Relaxed point defects in MgInPO5 (P-1)

Each is one defect in a periodic cell, named by the atoms that it adds and removes. Nearby atoms may have rearranged, and its site needn't be the most stable one. Unless it was free, the lattice is the bulk crystal's, which may come from another functional.

One interstitial H atom (HIn12Mg12O60P12, charge +1), loosely relaxed in r2SCAN+rVV10:
97
Lattice="-1.1476 8.4437 -5.9306 8.5248 0.3072 -5.9193 -4.1242 -7.8789 -6.0874" pbc="T T T"
O 2.374 -0.224 -16.022
O 0.468 1.137 -15.063
O 4.392 -2.378 -14.081
O 3.099 1.687 -13.822
P 4.539 1.163 -13.588
O 5.472 2.382 -13.406
P 0.953 -2.103 -13.203
Mg 1.232 1.029 -13.154
O 0.681 2.957 -13.175
P 6.182 6.049 -13.075
O 1.782 -0.856 -12.965
O -2.946 0.294 -12.367
O 4.497 0.298 -12.31
In 5.068 -1.817 -12.2
O 1.02 -3.053 -11.972
O 3.285 4.162 -12.046
In 1.495 -5.226 -11.773
O 6.236 5.159 -11.808
In -0.779 2.97 -11.709
O -0.175 0.855 -11.589
O 2.531 1.993 -10.987
O 4.75 -6.126 -10.898
O -3.796 -1.783 -10.785
P 3.362 3.246 -10.778
O 3.619 -1.786 -10.709
Mg 3.127 0.15 -10.708
Mg -4.293 0.152 -10.74
O -0.352 -5.333 -10.606
O -1.115 -1.245 -10.5
O 4.839 2.842 -10.512
O -2.632 2.905 -10.494
P -0.204 -0.008 -10.316
O 4.136 6.943 -10.282
P 5.065 8.181 -10.154
O 1.243 -0.529 -10.086
In 1.802 -2.57 -10.022
O 2.193 -4.61 -9.883
O -0.043 3.512 -9.842
In -0.307 5.591 -9.773
In 7.126 5.625 -9.707
O -2.293 -4.107 -9.639
O 2.902 4.07 -9.559
O 5.065 -4.011 -9.509
Mg -2.57 -1.918 -9.215
Mg 4.855 -1.829 -9.16
O -0.669 0.79 -9.108
O 6.798 0.805 -9.08
Mg 2.622 6.266 -9.07
O -3.51 0.043 -8.866
Mg 0.602 -5.392 -8.829
O 3.939 0.058 -8.839
Mg -1.611 2.765 -8.768
Mg 5.819 2.796 -8.737
O 0.332 -3.244 -8.468
O -1.889 4.924 -8.375
O 5.536 4.973 -8.348
In -3.864 -4.767 -8.24
In 3.542 -4.765 -8.174
In 1.355 3.396 -8.136
O 1.057 5.483 -8.062
O 3.131 -2.533 -7.98
O 2.024 1.376 -7.868
P -1.766 -7.296 -7.716
H 2.3 -2.082 -7.603
P 3.464 0.86 -7.629
O -0.839 -6.068 -7.538
O -1.566 -1.951 -7.456
O 5.828 -1.999 -7.412
O 4.39 2.081 -7.448
O 3.6 6.189 -7.34
P -0.111 -2.424 -7.235
Mg 0.151 0.694 -7.238
Mg 7.569 0.725 -7.198
O -0.371 2.623 -7.211
O 7.045 2.642 -7.156
O 0.817 -1.206 -7.105
O -1.542 7.011 -6.971
O 3.442 -0.02 -6.363
In 1.746 6.026 -6.171
O -3.054 -4.276 -6.086
In 4.187 -2.107 -6.073
O -0.028 -3.304 -5.969
O 2.211 3.859 -6.036
In -1.802 2.667 -5.738
O -1.217 0.528 -5.643
O 6.206 0.547 -5.535
O 1.471 1.689 -4.971
P -2.971 -5.159 -4.816
O 2.601 -2.067 -4.764
P 2.288 2.953 -4.779
Mg 2.071 -0.149 -4.714
O -2.213 -1.531 -4.53
P -1.262 -0.32 -4.359
O 0.177 -0.857 -4.134
O -1.126 3.232 -3.858
O 2.839 -0.226 -2.83
O 0.92 1.104 -1.871

One interstitial H atom (HIn12Mg12O60P12, charge -1), loosely relaxed in r2SCAN+rVV10:
97
Lattice="-1.1476 8.4437 -5.9306 8.5248 0.3072 -5.9193 -4.1242 -7.8789 -6.0874" pbc="T T T"
O 2.318 -0.181 -16.022
O 0.422 1.166 -15.101
O 3.111 1.699 -13.867
P 4.545 1.149 -13.635
O 5.497 2.338 -13.468
P 0.954 -2.1 -13.184
Mg 1.236 1.043 -13.229
O 0.735 2.968 -13.219
O 1.786 -0.837 -13.05
P 6.095 5.992 -12.811
O -2.933 0.293 -12.4
O 4.474 0.281 -12.372
In 5.155 -1.816 -12.204
O 3.302 4.162 -12.041
O 1.048 -2.98 -11.912
In 1.538 -5.15 -11.806
In -0.682 3.021 -11.729
O -0.142 0.872 -11.63
O 5.977 5.382 -11.383
O 4.819 -6.136 -10.978
O 2.577 2.001 -10.947
O -3.808 -1.795 -10.804
O 3.689 -1.78 -10.751
Mg -4.321 0.13 -10.79
P 3.405 3.263 -10.78
Mg 3.183 0.149 -10.728
O -0.308 -5.292 -10.632
O -2.539 2.824 -10.568
O -1.117 -1.208 -10.544
O 4.884 2.852 -10.547
P -0.17 0.003 -10.358
O 4.022 7.035 -10.373
O 1.275 -0.519 -10.151
P 5.006 8.212 -10.204
O 2.249 -4.615 -9.924
In 1.955 -2.524 -9.849
O 0.007 3.507 -9.838
O -2.255 -4.066 -9.664
O 5.207 -4.046 -9.595
O 2.96 4.097 -9.557
In 7.119 5.686 -9.587
Mg -2.548 -1.909 -9.252
Mg 4.942 -1.874 -9.168
O -0.634 0.795 -9.144
O 6.813 0.895 -9.081
Mg 2.614 6.255 -9.129
Mg 0.653 -5.348 -8.861
O -3.536 0.016 -8.921
O 3.961 0.055 -8.843
Mg -1.559 2.755 -8.782
Mg 5.877 2.774 -8.785
O 0.331 -3.188 -8.589
In -3.828 -4.768 -8.29
O 5.542 4.925 -8.293
In 3.628 -4.735 -8.228
O -4.101 -2.679 -8.158
In 1.375 3.411 -8.184
O 3.326 -2.651 -8.145
O 1.056 5.498 -8.085
O 2.056 1.402 -7.902
P -1.735 -7.289 -7.745
O -1.942 4.48 -7.675
O -0.8 -6.072 -7.575
P 3.484 0.876 -7.65
O -1.554 -1.957 -7.512
O 4.426 2.093 -7.475
O 5.834 -1.982 -7.361
O 3.603 6.183 -7.363
P -0.068 -2.392 -7.321
O 0.765 -1.134 -7.159
Mg 0.142 0.713 -7.235
Mg 7.578 0.695 -7.219
O -0.28 2.601 -7.21
O 7.096 2.657 -7.178
O -1.545 6.933 -6.938
O 3.44 0.024 -6.367
O -2.942 -4.301 -6.161
In 3.958 -2.12 -6.232
In 1.737 6.037 -6.2
O 0.055 -3.328 -6.125
O 2.255 3.893 -6.06
In -1.798 2.898 -5.837
O -1.304 0.704 -5.684
O 6.223 0.6 -5.57
O 1.519 1.732 -4.975
P -2.862 -5.192 -4.893
O 2.523 -2.068 -4.761
P 2.335 2.992 -4.802
Mg 2.075 -0.125 -4.74
O -2.26 -1.342 -4.59
P -1.268 -0.162 -4.421
O 0.185 -0.623 -4.264
O -1.083 3.285 -3.886
In 0.731 -2.792 -3.825
H -0.938 -2.949 -3.737
O 2.852 -0.227 -2.857
O 0.945 1.105 -1.891

One interstitial H atom (HIn12Mg12O60P12, atomic moments summing to 0.7 μB), loosely relaxed in r2SCAN+rVV10:
97
Lattice="-1.1476 8.4437 -5.9306 8.5248 0.3072 -5.9193 -4.1242 -7.8789 -6.0874" pbc="T T T"
O 2.381 -0.218 -16.026
O 0.463 1.131 -15.067
O 4.387 -2.376 -14.086
O 3.096 1.655 -13.817
P 4.538 1.153 -13.586
O 5.466 2.38 -13.412
P 0.951 -2.1 -13.213
Mg 1.226 1.029 -13.158
O 0.671 2.947 -13.167
P 6.19 6.05 -13.077
O 1.784 -0.855 -12.979
O -2.947 0.295 -12.371
O 4.512 0.299 -12.302
In 5.072 -1.825 -12.2
O 1.005 -3.051 -11.988
O 3.311 4.153 -12.025
In 1.492 -5.229 -11.773
O 6.238 5.166 -11.805
In -0.78 2.977 -11.709
O -0.19 0.848 -11.6
O 2.533 1.992 -10.965
O 4.756 -6.122 -10.91
O -3.791 -1.778 -10.788
P 3.37 3.242 -10.761
O 3.628 -1.778 -10.719
Mg 3.13 0.148 -10.706
Mg -4.286 0.158 -10.738
O -1.111 -1.247 -10.494
O 4.845 2.823 -10.495
O -2.626 2.886 -10.499
P -0.203 -0.003 -10.32
O 4.147 6.932 -10.272
P 5.068 8.176 -10.156
O 1.247 -0.503 -10.093
In 1.803 -2.572 -10.019
O 2.184 -4.629 -9.893
O -0.039 3.508 -9.834
In -0.308 5.593 -9.768
In 7.131 5.627 -9.707
O -2.301 -4.098 -9.643
O 5.091 -3.985 -9.549
O 2.913 4.071 -9.543
Mg -2.571 -1.918 -9.214
Mg 4.851 -1.832 -9.161
O -0.677 0.793 -9.111
O 6.796 0.814 -9.075
Mg 2.62 6.257 -9.076
O -3.502 0.038 -8.865
Mg 0.605 -5.389 -8.826
O 3.941 0.066 -8.834
Mg -1.611 2.761 -8.77
Mg 5.824 2.795 -8.732
O 0.308 -3.268 -8.436
O -1.88 4.909 -8.365
O 5.534 4.972 -8.357
In -3.863 -4.768 -8.242
In 3.547 -4.766 -8.178
In 1.35 3.394 -8.136
O 1.06 5.483 -8.053
O 3.134 -2.498 -7.982
O 2.016 1.37 -7.862
P -1.771 -7.3 -7.724
O -0.854 -6.068 -7.555
H 2.307 -2.036 -7.618
P 3.46 0.865 -7.625
O -1.575 -1.938 -7.455
O 4.381 2.093 -7.454
O 5.847 -1.986 -7.425
O 3.599 6.201 -7.35
P -0.125 -2.426 -7.222
Mg 0.141 0.691 -7.239
Mg 7.567 0.721 -7.194
O -0.378 2.618 -7.206
O 7.049 2.638 -7.16
O 0.801 -1.204 -7.098
O -1.524 7.007 -6.974
O 3.442 0 -6.35
In 1.755 6.027 -6.169
O -3.027 -4.292 -6.119
In 4.189 -2.115 -6.075
O 2.209 3.854 -6.034
O -0.052 -3.288 -5.942
In -1.813 2.668 -5.74
O -1.221 0.53 -5.639
O 6.207 0.53 -5.544
O 1.454 1.691 -4.964
P -2.958 -5.157 -4.834
O 2.595 -2.065 -4.759
P 2.279 2.951 -4.775
Mg 2.072 -0.148 -4.717
O -2.203 -1.529 -4.517
O 3.756 2.532 -4.509
P -1.26 -0.313 -4.352
O 0.182 -0.838 -4.126
O -1.126 3.232 -3.863
O 2.839 -0.235 -2.833
O 0.911 1.088 -1.879
